Relaxed structures from a DFT study of Al(CH3)3F adsorbed on Mo(321)

They can include metastable forms and reference structures, such as a clean host or a free molecule. Learned potentials proposed many of the starting structures, and made any amorphous part.

A slab (AlC3FH9Mo66), relaxed in rev-vdW-DF2 with the first 30 atoms held:
80
Lattice="9.9571 0 0 -1.9914 11.1768 0 0 0 27.5" pbc="T T F"
Mo 0 0 6
Mo 7.966 1.863 6
Mo 5.974 3.726 6
Mo 3.983 5.588 6
Mo 1.991 7.451 6
Mo 0 9.314 6
Mo 2.987 0.532 6.841
Mo 0.996 2.395 6.841
Mo 8.961 4.258 6.841
Mo 6.97 6.121 6.841
Mo 4.978 7.983 6.841
Mo 2.987 9.846 6.841
Mo 5.974 1.065 7.683
Mo 3.983 2.927 7.683
Mo 1.991 4.79 7.683
Mo 0 6.653 7.683
Mo 7.966 8.516 7.683
Mo 5.974 10.379 7.683
Mo 8.961 1.597 8.525
Mo 6.97 3.46 8.525
Mo 4.978 5.322 8.525
Mo 2.987 7.185 8.525
Mo 0.996 9.048 8.525
Mo -0.996 10.911 8.525
Mo 3.983 0.266 9.366
Mo 1.991 2.129 9.366
Mo 0 3.992 9.366
Mo 7.966 5.854 9.366
Mo 5.974 7.717 9.366
Mo 3.983 9.58 9.366
Mo 6.984 0.792 10.207
Mo 4.999 2.658 10.214
Mo 3.008 4.518 10.214
Mo 1.019 6.385 10.228
Mo -0.978 8.242 10.219
Mo 6.992 10.1 10.202
Mo 7.996 3.181 11.05
Mo 0.039 1.3 11.058
Mo 6.004 5.048 11.073
Mo 4.02 6.908 11.089
Mo 2.034 8.756 11.065
Mo 0.046 10.605 11.069
Mo 3.03 1.831 11.896
Mo 1.024 3.69 11.891
Mo -0.98 5.576 11.903
Mo 7.008 7.461 11.933
Mo 4.999 9.303 11.93
Mo 3 11.153 11.873
Mo 7.995 0.532 12.697
Mo 1.988 6.095 12.715
Mo 5.989 2.378 12.764
Mo 3.983 4.227 12.762
Mo 0.024 7.97 12.782
Mo 7.999 9.843 12.777
Mo 0.976 1.089 13.468
Mo 8.92 2.945 13.461
Mo 6.923 4.811 13.476
Mo 4.939 6.648 13.502
Mo 1.024 10.386 13.498
Mo 3.035 8.559 13.626
Mo 3.994 1.544 14.226
Mo 1.945 3.401 14.21
Mo -0.04 5.256 14.194
Mo 7.957 7.159 14.248
Mo 6.048 9.195 14.334
Mo 3.993 10.926 14.308
H 3.886 5.927 15.195
H 2.248 6.593 15.314
C 3.308 6.875 15.451
H 7.325 0.783 15.829
C 5.608 10.888 16.001
H 6.716 10.919 15.968
Al 4.184 8.692 16.087
H 7.161 8.285 16.156
C 6.129 7.988 16.506
H 3.409 6.862 16.568
H 6.094 6.888 16.562
H 5.298 10.639 17.03
H 6.16 8.393 17.536
F 3.531 9.04 17.6

A slab (AlC3FH9Mo66), relaxed in rev-vdW-DF2 with the first 30 atoms held:
80
Lattice="9.9571 0 0 -1.9914 11.1768 0 0 0 27.5" pbc="T T F"
Mo 0 0 6
Mo 7.966 1.863 6
Mo 5.974 3.726 6
Mo 3.983 5.588 6
Mo 1.991 7.451 6
Mo 0 9.314 6
Mo 2.987 0.532 6.841
Mo 0.996 2.395 6.841
Mo 8.961 4.258 6.841
Mo 6.97 6.121 6.841
Mo 4.978 7.983 6.841
Mo 2.987 9.846 6.841
Mo 5.974 1.065 7.683
Mo 3.983 2.927 7.683
Mo 1.991 4.79 7.683
Mo 0 6.653 7.683
Mo 7.966 8.516 7.683
Mo 5.974 10.379 7.683
Mo 8.961 1.597 8.525
Mo 6.97 3.46 8.525
Mo 4.978 5.322 8.525
Mo 2.987 7.185 8.525
Mo 0.996 9.048 8.525
Mo -0.996 10.911 8.525
Mo 3.983 0.266 9.366
Mo 1.991 2.129 9.366
Mo 0 3.992 9.366
Mo 7.966 5.854 9.366
Mo 5.974 7.717 9.366
Mo 3.983 9.58 9.366
Mo 6.997 0.797 10.215
Mo 5.004 2.656 10.212
Mo 3.007 4.515 10.213
Mo 1.013 6.378 10.213
Mo -0.974 8.24 10.215
Mo 6.996 10.103 10.213
Mo 0.041 1.306 11.068
Mo 8.007 3.189 11.08
Mo 6.015 5.026 11.061
Mo 4.028 6.889 11.068
Mo 2.034 8.75 11.069
Mo 0.04 10.611 11.07
Mo 3.021 1.838 11.896
Mo 1.025 3.715 11.921
Mo -0.976 5.584 11.879
Mo 7.005 7.417 11.89
Mo 5.018 9.303 11.896
Mo 3.027 11.154 11.901
Mo 4.009 4.236 12.749
Mo 8.002 0.53 12.764
Mo 6.005 2.378 12.752
Mo 2.027 6.098 12.756
Mo 0.024 7.943 12.783
Mo 7.991 9.812 12.763
Mo 4.956 6.691 13.445
Mo 0.973 1.065 13.478
Mo 8.965 2.978 13.489
Mo 2.956 8.538 13.474
Mo 0.963 10.393 13.482
Mo 6.965 4.8 13.559
Mo 3.963 1.572 14.215
Mo 2.01 3.396 14.224
Mo 5.94 9.067 14.198
Mo 3.962 10.889 14.215
Mo 0.046 5.306 14.345
Mo 8.004 7.165 14.303
F 6.49 4.552 15.659
H 1.237 6.184 16.115
H 7.697 8.212 16.137
Al 8.056 5.173 16.354
C 0.441 5.506 16.516
C 7.572 7.207 16.645
H 0.925 4.604 16.927
H 6.525 7.186 16.99
H 0.02 6.058 17.371
H 8.223 7.337 17.528
H 8.39 3.141 17.88
C 8.032 4.171 18.047
H 7.001 4.094 18.425
H 8.656 4.606 18.843

A slab (AlC3FH9Mo66), relaxed in rev-vdW-DF2 with the first 30 atoms held:
80
Lattice="9.9571 0 0 -1.9914 11.1768 0 0 0 27.5" pbc="T T F"
Mo 0 0 6
Mo 7.966 1.863 6
Mo 5.974 3.726 6
Mo 3.983 5.588 6
Mo 1.991 7.451 6
Mo 0 9.314 6
Mo 2.987 0.532 6.841
Mo 0.996 2.395 6.841
Mo 8.961 4.258 6.841
Mo 6.97 6.121 6.841
Mo 4.978 7.983 6.841
Mo 2.987 9.846 6.841
Mo 5.974 1.065 7.683
Mo 3.983 2.927 7.683
Mo 1.991 4.79 7.683
Mo 0 6.653 7.683
Mo 7.966 8.516 7.683
Mo 5.974 10.379 7.683
Mo 8.961 1.597 8.525
Mo 6.97 3.46 8.525
Mo 4.978 5.322 8.525
Mo 2.987 7.185 8.525
Mo 0.996 9.048 8.525
Mo -0.996 10.911 8.525
Mo 3.983 0.266 9.366
Mo 1.991 2.129 9.366
Mo 0 3.992 9.366
Mo 7.966 5.854 9.366
Mo 5.974 7.717 9.366
Mo 3.983 9.58 9.366
Mo 6.997 0.794 10.215
Mo 5.002 2.656 10.214
Mo 3.01 4.517 10.215
Mo 1.018 6.374 10.217
Mo -0.974 8.238 10.215
Mo 6.992 10.101 10.217
Mo 0.043 1.299 11.07
Mo 8.01 3.169 11.067
Mo 6.02 5.034 11.072
Mo 4.029 6.896 11.069
Mo 2.033 8.751 11.061
Mo 0.036 10.625 11.078
Mo 3.022 1.849 11.911
Mo 1.035 3.686 11.909
Mo -0.959 5.571 11.91
Mo 7.005 7.429 11.898
Mo 5.003 9.293 11.876
Mo 3.018 11.16 11.899
Mo 7.976 0.514 12.741
Mo 7.966 9.813 12.739
Mo 5.999 2.384 12.768
Mo 4.021 4.252 12.765
Mo 2.026 6.098 12.771
Mo 0.018 7.96 12.783
Mo 8.932 2.94 13.469
Mo 6.96 4.831 13.489
Mo 4.984 6.701 13.485
Mo 2.966 8.529 13.466
Mo 0.99 10.394 13.453
Mo 0.96 1.071 13.582
Mo 3.982 1.594 14.223
Mo 1.993 3.441 14.225
Mo 0 5.282 14.229
Mo 5.971 9.032 14.242
Mo 3.944 10.914 14.205
Mo 8.04 7.136 14.312
H -1.151 10.859 15.286
H -0.947 8.368 15.782
H 9.617 0.98 15.897
C 0.455 0.264 16.172
F 5.979 9.734 16.256
H 7.461 7.491 16.429
H 1.283 0.771 16.687
C 8.344 8.143 16.66
Al 7.545 9.931 17.2
H -0.994 7.587 17.38
C 7.09 10.24 19.081
H 6.507 11.165 19.213
H 6.493 9.414 19.5
H 7.992 10.337 19.707

A slab (AlC3FH9Mo66), relaxed in rev-vdW-DF2 with the first 30 atoms held:
80
Lattice="9.9571 0 0 -1.9914 11.1768 0 0 0 27.5" pbc="T T F"
Mo 0 0 6
Mo 7.966 1.863 6
Mo 5.974 3.726 6
Mo 3.983 5.588 6
Mo 1.991 7.451 6
Mo 0 9.314 6
Mo 2.987 0.532 6.841
Mo 0.996 2.395 6.841
Mo 8.961 4.258 6.841
Mo 6.97 6.121 6.841
Mo 4.978 7.983 6.841
Mo 2.987 9.846 6.841
Mo 5.974 1.065 7.683
Mo 3.983 2.927 7.683
Mo 1.991 4.79 7.683
Mo 0 6.653 7.683
Mo 7.966 8.516 7.683
Mo 5.974 10.379 7.683
Mo 8.961 1.597 8.525
Mo 6.97 3.46 8.525
Mo 4.978 5.322 8.525
Mo 2.987 7.185 8.525
Mo 0.996 9.048 8.525
Mo -0.996 10.911 8.525
Mo 3.983 0.266 9.366
Mo 1.991 2.129 9.366
Mo 0 3.992 9.366
Mo 7.966 5.854 9.366
Mo 5.974 7.717 9.366
Mo 3.983 9.58 9.366
Mo 6.996 0.791 10.212
Mo 5.004 2.659 10.215
Mo 3.013 4.521 10.217
Mo 1.022 6.381 10.22
Mo -0.976 8.237 10.217
Mo 6.989 10.099 10.211
Mo 0.039 1.298 11.067
Mo 8.007 3.169 11.06
Mo 6.012 5.054 11.086
Mo 4.029 6.895 11.071
Mo 2.035 8.752 11.066
Mo 0.041 10.609 11.068
Mo 3.025 1.837 11.899
Mo 1.032 3.7 11.892
Mo -0.957 5.577 11.907
Mo 7.005 7.445 11.914
Mo 5.004 9.282 11.873
Mo 3.02 11.164 11.895
Mo 4.017 4.243 12.747
Mo 7.99 0.502 12.752
Mo 6.006 2.386 12.765
Mo 2.025 6.104 12.76
Mo 0.025 7.957 12.789
Mo 7.993 9.809 12.771
Mo 0.967 1.075 13.478
Mo 8.936 2.93 13.473
Mo 6.986 4.814 13.46
Mo 2.968 8.548 13.462
Mo 0.958 10.402 13.478
Mo 4.975 6.719 13.623
Mo 3.957 1.575 14.221
Mo 1.976 3.422 14.208
Mo 0.019 5.267 14.219
Mo 3.925 10.924 14.196
Mo 8.009 7.119 14.305
Mo 5.99 9.068 14.276
H 4.024 5.57 15.103
H 6.174 10.382 15.889
C 4.493 6.04 16.016
F 7.569 6.935 16.4
H 4.92 5.157 16.527
H 3.603 6.369 16.581
C 5.978 9.486 16.556
Al 5.851 7.383 16.711
H 6.861 9.496 17.22
H 5.104 9.782 17.16
C 5.614 7.247 18.662
H 5.7 6.201 18.998
H 4.622 7.604 18.983
H 6.366 7.831 19.215

A slab (AlC3FH9Mo66), relaxed in rev-vdW-DF2 with the first 30 atoms held:
80
Lattice="9.9571 0 0 -1.9914 11.1768 0 0 0 27.5" pbc="T T F"
Mo 0 0 6
Mo 7.966 1.863 6
Mo 5.974 3.726 6
Mo 3.983 5.588 6
Mo 1.991 7.451 6
Mo 0 9.314 6
Mo 2.987 0.532 6.841
Mo 0.996 2.395 6.841
Mo 8.961 4.258 6.841
Mo 6.97 6.121 6.841
Mo 4.978 7.983 6.841
Mo 2.987 9.846 6.841
Mo 5.974 1.065 7.683
Mo 3.983 2.927 7.683
Mo 1.991 4.79 7.683
Mo 0 6.653 7.683
Mo 7.966 8.516 7.683
Mo 5.974 10.379 7.683
Mo 8.961 1.597 8.525
Mo 6.97 3.46 8.525
Mo 4.978 5.322 8.525
Mo 2.987 7.185 8.525
Mo 0.996 9.048 8.525
Mo -0.996 10.911 8.525
Mo 3.983 0.266 9.366
Mo 1.991 2.129 9.366
Mo 0 3.992 9.366
Mo 7.966 5.854 9.366
Mo 5.974 7.717 9.366
Mo 3.983 9.58 9.366
Mo 6.995 0.794 10.215
Mo 5.001 2.66 10.213
Mo 3.01 4.518 10.215
Mo 1.019 6.377 10.219
Mo -0.973 8.237 10.214
Mo 6.99 10.103 10.219
Mo 0.043 1.302 11.075
Mo 8.007 3.168 11.066
Mo 6.02 5.035 11.072
Mo 4.03 6.895 11.066
Mo 2.031 8.753 11.059
Mo 0.037 10.625 11.078
Mo 3.023 1.853 11.909
Mo 1.035 3.686 11.912
Mo -0.962 5.573 11.909
Mo 7.016 7.428 11.909
Mo 4.992 9.301 11.887
Mo 3.007 11.172 11.88
Mo 7.973 9.816 12.728
Mo 7.972 0.516 12.756
Mo 5.996 2.37 12.767
Mo 4.018 4.25 12.766
Mo 2.018 6.1 12.772
Mo 0.012 7.964 12.787
Mo 2.964 8.533 13.448
Mo 1.012 10.405 13.45
Mo 8.927 2.942 13.47
Mo 6.958 4.837 13.491
Mo 4.972 6.681 13.481
Mo 0.957 1.078 13.575
Mo 3.995 1.588 14.227
Mo 1.988 3.429 14.224
Mo -0.022 5.303 14.222
Mo 5.943 9.014 14.218
Mo 8.027 7.168 14.33
Mo 3.995 10.93 14.267
H -0.926 10.694 15.311
H 9.685 0.749 15.637
H 4.506 9.392 15.758
C 0.449 0.033 16.093
F 7.903 8.13 16.263
C 5.304 9.934 16.395
H 5.136 11.037 16.393
H 1.119 0.565 16.784
Al 7.342 9.73 16.914
H 4.925 9.575 17.371
C 7.381 9.561 18.867
H 6.812 8.686 19.22
H -1.544 9.448 19.236
H 6.958 10.45 19.363

A slab (AlC3FH9Mo66), relaxed in rev-vdW-DF2 with the first 30 atoms held:
80
Lattice="9.9571 0 0 -1.9914 11.1768 0 0 0 27.5" pbc="T T F"
Mo 0 0 6
Mo 7.966 1.863 6
Mo 5.974 3.726 6
Mo 3.983 5.588 6
Mo 1.991 7.451 6
Mo 0 9.314 6
Mo 2.987 0.532 6.841
Mo 0.996 2.395 6.841
Mo 8.961 4.258 6.841
Mo 6.97 6.121 6.841
Mo 4.978 7.983 6.841
Mo 2.987 9.846 6.841
Mo 5.974 1.065 7.683
Mo 3.983 2.927 7.683
Mo 1.991 4.79 7.683
Mo 0 6.653 7.683
Mo 7.966 8.516 7.683
Mo 5.974 10.379 7.683
Mo 8.961 1.597 8.525
Mo 6.97 3.46 8.525
Mo 4.978 5.322 8.525
Mo 2.987 7.185 8.525
Mo 0.996 9.048 8.525
Mo -0.996 10.911 8.525
Mo 3.983 0.266 9.366
Mo 1.991 2.129 9.366
Mo 0 3.992 9.366
Mo 7.966 5.854 9.366
Mo 5.974 7.717 9.366
Mo 3.983 9.58 9.366
Mo 6.991 0.788 10.211
Mo 4.999 2.648 10.209
Mo 3.01 4.52 10.209
Mo 1.017 6.383 10.212
Mo -0.971 8.249 10.226
Mo 6.99 10.107 10.223
Mo 0.046 1.295 11.071
Mo 8.008 3.156 11.07
Mo 6.01 5.03 11.06
Mo 4.016 6.912 11.068
Mo 2.03 8.771 11.084
Mo 0.043 10.622 11.065
Mo 3.005 1.835 11.859
Mo 1.031 3.701 11.893
Mo -0.966 5.554 11.895
Mo 6.998 7.428 11.895
Mo 5.029 9.312 11.909
Mo 3.026 11.151 11.939
Mo 6.008 2.366 12.745
Mo 4.008 4.249 12.741
Mo 0.008 7.97 12.718
Mo 8.005 0.508 12.799
Mo 2 6.095 12.758
Mo 8.016 9.838 12.774
Mo 1.016 1.071 13.486
Mo 8.928 2.953 13.48
Mo 6.931 4.799 13.476
Mo 4.936 6.673 13.474
Mo 2.955 8.519 13.534
Mo 1.057 10.419 13.646
Mo 3.974 1.659 14.239
Mo 1.956 3.466 14.211
Mo -0.038 5.277 14.215
Mo 7.936 7.131 14.194
Mo 5.965 9.021 14.227
Mo 4.058 10.861 14.327
H 1.986 7.805 15.183
C 1.488 8.831 15.363
H 0.449 8.494 15.535
H 4.615 3 16.035
Al 3.695 0.077 16.323
H 1.911 9.076 16.356
F 3.481 10.857 16.444
C 3.979 2.213 16.5
H 3.087 2.698 16.926
H 4.597 1.878 17.358
H -0.131 10.058 17.693
C 0.661 10.789 17.918
H 2.166 0.502 18.346
H 1.299 10.352 18.704
